Relaxed surfaces of GaIn4N5 (P42/mnm)

Miller indices refer to the conventional cell with roughly a = 5.9 Å, c = 17.4 Å. A slab's termination, or an adsorbate's site, needn't be the most stable one. Unless it was free, the lattice is the bulk crystal's, which may come from another functional.

A (100) slab (8 Ga, 32 In and 40 N atoms), relaxed in r2SCAN+rVV10:
80
Lattice="5.9002 0 0 0 17.4361 0 0 0 24.2285" pbc="T T F"
N 1.099 5.234 7.301
N 0.817 8.718 7.297
N 1.099 12.202 7.301
N 1.165 1.57 7.49
N 1.165 15.866 7.49
In 4.987 5.312 7.592
In 4.987 12.124 7.592
In 5.046 1.691 7.654
Ga 4.948 8.718 7.696
In 5.046 15.745 7.654
In 1.898 3.446 7.994
In 1.829 7.049 8.011
In 1.829 10.387 8.011
In 1.898 13.99 7.994
N 4.063 3.496 8.071
N 4.012 7.121 8.089
N 4.012 10.315 8.089
N 4.063 13.94 8.071
Ga 1.96 0 8.171
N 3.94 0 8.216
N 2.049 0 10.2
Ga 3.98 0 10.257
In 4.002 3.436 10.313
N 1.867 3.492 10.251
In 3.945 7.04 10.341
N 1.801 7.15 10.285
N 1.801 10.286 10.285
In 3.945 10.396 10.341
N 1.867 13.944 10.251
In 4.002 14 10.313
N 4.814 1.586 10.985
In 1.098 1.684 11.017
N 4.809 5.243 11.03
In 1.076 5.29 10.995
In 1.076 12.146 10.995
N 4.809 12.193 11.03
In 1.098 15.752 11.017
N 4.814 15.85 10.985
Ga 0.999 8.718 11.072
N 4.927 8.718 11.157
N 0.973 8.718 13.071
N 1.086 1.586 13.244
In 4.803 1.684 13.211
N 1.091 5.243 13.199
In 4.824 5.29 13.234
Ga 4.901 8.718 13.157
In 4.824 12.146 13.234
N 1.091 12.193 13.199
In 4.803 15.752 13.211
N 1.086 15.85 13.244
In 1.898 3.436 13.916
In 1.955 7.04 13.887
N 4.099 7.15 13.944
N 4.099 10.286 13.944
In 1.955 10.396 13.887
In 1.898 14 13.916
Ga 1.92 0 13.971
N 3.852 0 14.029
N 4.033 3.492 13.978
N 4.033 13.944 13.978
N 1.96 0 16.013
Ga 3.94 0 16.057
N 1.888 7.121 16.139
N 1.888 10.315 16.139
In 4.003 3.446 16.234
N 1.837 3.496 16.158
In 4.071 7.049 16.217
In 4.071 10.387 16.217
N 1.837 13.94 16.158
In 4.003 13.99 16.234
Ga 0.953 8.718 16.532
In 0.854 1.691 16.575
In 0.913 5.312 16.637
In 0.913 12.124 16.637
In 0.854 15.745 16.575
N 4.736 1.57 16.739
N 4.736 15.866 16.739
N 4.801 5.234 16.928
N 5.083 8.718 16.931
N 4.801 12.202 16.928

A (201) slab (16 Ga, 64 In and 80 N atoms), relaxed in r2SCAN+rVV10 with the first 64 atoms held:
160
Lattice="5.9002 0 0 0 35.3679 0 0 0 27.3399" pbc="T T F"
In 1.095 4.416 11.444
N 4.813 4.363 11.443
N 1.836 9.466 11.547
In 4.034 9.57 11.533
In 1.866 23.83 11.748
N 4.065 23.934 11.734
N 1.087 29.036 11.838
In 4.805 28.984 11.837
Ga 1.025 7.783 12.084
N 1.863 13.089 12.132
In 4.045 13.138 12.148
N 4.944 7.771 12.152
N 4.065 27.029 12.258
In 1.866 27.123 12.305
In 4.816 32.556 12.43
N 1.114 32.65 12.477
In 1.095 11.173 12.587
N 4.813 11.222 12.603
N 1.994 16.54 12.583
Ga 3.975 16.529 12.651
N 4.037 30.643 12.897
In 1.855 30.696 12.898
N 1.114 0.378 13.001
In 4.816 0.482 12.988
In 1.084 14.742 13.202
N 4.786 14.846 13.188
N 1.863 19.948 13.292
In 4.045 19.895 13.292
Ga 1.925 34.062 13.538
N 1.087 4.001 13.586
In 4.805 4.05 13.603
N 3.906 34.051 13.607
N 4.786 17.941 13.712
In 1.084 18.035 13.759
In 4.034 23.468 13.885
N 1.836 23.562 13.932
In 1.855 2.085 14.041
N 0.956 7.452 14.037
N 4.037 2.134 14.058
Ga 4.875 7.441 14.106
In 1.095 21.608 14.352
N 4.813 21.555 14.352
In 4.034 26.761 14.442
N 1.836 26.657 14.456
N 4.065 5.758 14.643
In 1.866 5.654 14.656
In 4.805 10.807 14.746
N 1.087 10.86 14.747
Ga 1.025 24.974 14.993
N 1.863 30.281 15.041
N 4.944 24.963 15.061
In 4.045 30.33 15.057
In 1.866 8.947 15.214
N 4.065 8.853 15.167
In 4.816 14.38 15.339
N 1.114 14.474 15.386
In 1.095 28.365 15.496
N 4.813 28.414 15.512
N 1.994 33.732 15.492
Ga 3.975 33.72 15.56
In 1.855 12.519 15.807
N 4.037 12.467 15.806
N 1.114 17.569 15.91
In 4.816 17.673 15.896
N 1.233 1.378 7.2
In 5.111 1.333 7.488
N 1.122 5.002 7.733
N 4.031 35.001 7.832
Ga 2.227 0.028 7.939
In 1.95 3.146 8.122
In 5.01 4.988 8.062
N 4.126 3.096 8.208
N 0.833 8.419 8.332
N 1.749 27.671 8.642
Ga 4.959 8.342 8.695
In 1.844 6.657 8.772
N 4.031 6.699 8.849
N 1.104 11.859 8.915
In 3.774 27.62 8.908
In 4.986 11.746 9.141
N 1.841 31.284 9.163
N 4.02 9.865 9.327
In 1.823 9.95 9.337
N 4.852 25.923 9.265
Ga 0.758 26.313 9.368
In 3.866 31.274 9.426
In 1.032 29.423 9.599
N 4.75 29.383 9.637
N 1.16 15.444 9.657
N 2.053 34.703 9.742
In 5.041 15.304 9.804
Ga 4.061 34.651 9.752
N 4.058 13.449 9.94
In 1.881 13.508 9.922
N 1.163 18.558 10.188
In 1.091 32.893 10.25
N 4.807 32.959 10.274
In 4.034 2.684 10.412
N 1.883 2.775 10.352
In 5.042 18.641 10.369
Ga 1.935 16.884 10.608
N 3.932 16.874 10.659
N 1.113 22.201 10.683
N 4.834 0.74 10.803
In 1.123 0.865 10.869
In 4.986 22.23 10.898
N 1.814 6.367 11.028
In 3.959 6.256 11.06
In 1.886 20.305 11.066
N 4.065 20.347 11.107
N 0.926 25.622 11.169
Ga 4.825 25.595 11.19
In 1.08 31.941 16.113
N 4.759 32.041 16.102
In 4.03 1.701 16.269
N 1.852 1.763 16.25
Ga 1.946 15.895 16.394
In 0.886 35.265 16.399
N 3.877 15.886 16.463
N 1.096 21.201 16.493
In 4.82 21.24 16.507
N 4.76 35.131 16.547
N 1.888 5.345 16.864
In 4.084 5.269 16.854
In 1.907 19.296 16.91
N 4.055 19.334 16.988
N 0.978 24.675 16.956
Ga 4.899 24.662 17.034
In 0.923 3.464 17.05
N 4.804 3.357 17.266
N 1.886 8.499 17.399
In 4.083 8.574 17.41
Ga 0.95 6.855 17.528
In 1.886 22.871 17.556
N 4.113 22.967 17.552
N 1.099 28.045 17.708
In 4.826 27.993 17.735
N 5.072 6.798 17.864
In 2.078 26.199 17.872
N 1.847 12.08 17.991
In 4.022 12.127 18.026
N 4.104 26.059 18.034
In 0.916 10.212 18.19
In 4.917 31.344 18.179
N 1.075 31.642 18.254
N 4.798 10.24 18.441
N 1.979 15.546 18.405
Ga 3.962 15.549 18.457
In 1.974 29.8 18.503
In 0.867 13.796 18.71
N 3.992 29.625 18.815
N 4.748 13.882 18.875
N 1.86 18.963 19.13
In 4.028 18.911 19.201
In 0.879 17.123 19.251
N 4.76 16.978 19.407
In 3.944 22.26 19.623
N 1.885 22.553 19.694
In 0.982 20.713 19.931
N 4.867 20.542 20.272

A (101) slab (8 Ga, 32 In and 40 N atoms), relaxed in r2SCAN+rVV10 with the first 32 atoms held:
80
Lattice="5.9002 0 0 0 18.4074 0 0 0 24.6179" pbc="T T F"
In 4.045 0.058 10.541
In 4.805 9.262 10.541
N 1.863 0.109 10.55
N 4.065 7.265 10.648
N 1.087 9.313 10.55
N 4.786 16.469 10.648
In 1.866 7.351 10.709
In 1.084 16.554 10.709
In 4.034 3.492 11.691
In 4.816 12.696 11.691
N 1.836 3.577 11.753
N 1.114 12.781 11.753
N 4.813 1.529 11.85
In 1.095 1.581 11.859
N 4.037 10.733 11.85
In 1.855 10.785 11.859
N 1.836 6.551 12.759
In 4.034 6.656 12.762
N 1.114 15.755 12.759
In 4.816 15.859 12.762
Ga 1.025 4.804 13.023
Ga 1.925 14.008 13.023
N 4.944 4.782 13.089
N 3.906 13.986 13.089
N 1.087 0.832 13.909
In 4.805 0.879 13.933
N 1.863 10.036 13.909
In 4.045 10.083 13.933
In 1.095 8.072 14.056
N 4.813 8.119 14.08
In 1.855 17.276 14.056
N 4.037 17.322 14.08
N 1.739 8.447 7.191
N 1.211 17.651 7.191
In 3.764 8.357 7.449
In 5.086 17.561 7.449
N 4.839 6.622 7.532
N 4.011 15.826 7.532
Ga 0.744 6.994 7.694
Ga 2.206 16.198 7.694
N 1.119 2.74 8.258
N 1.831 11.944 8.258
In 1.926 0.835 8.396
N 4.109 0.791 8.43
In 1.024 10.038 8.396
N 4.741 9.995 8.43
In 4.995 2.693 8.524
In 3.856 11.897 8.524
N 0.922 6.024 9.362
Ga 4.814 5.982 9.378
N 2.028 15.228 9.362
Ga 4.036 15.186 9.378
In 1.872 4.155 9.585
N 4.058 4.229 9.625
In 1.078 13.359 9.585
N 4.792 13.433 9.625
N 0.974 4.197 14.915
N 1.976 13.401 14.915
Ga 4.895 4.175 14.99
Ga 3.956 13.378 14.99
In 1.875 2.317 15.222
N 4.103 2.421 15.233
In 1.075 11.521 15.222
N 4.748 11.625 15.233
In 2.075 5.558 16.06
In 0.875 14.762 16.06
N 4.101 5.396 16.197
N 1.098 7.407 16.189
In 4.825 7.354 16.21
N 4.749 14.6 16.197
N 1.852 16.611 16.189
In 4.026 16.558 16.21
In 3.938 1.395 17.167
In 1.971 9.022 17.245
In 4.912 10.599 17.167
In 0.979 18.225 17.245
N 1.879 1.674 17.286
N 1.071 10.878 17.286
N 3.99 8.799 17.527
N 4.86 18.003 17.527
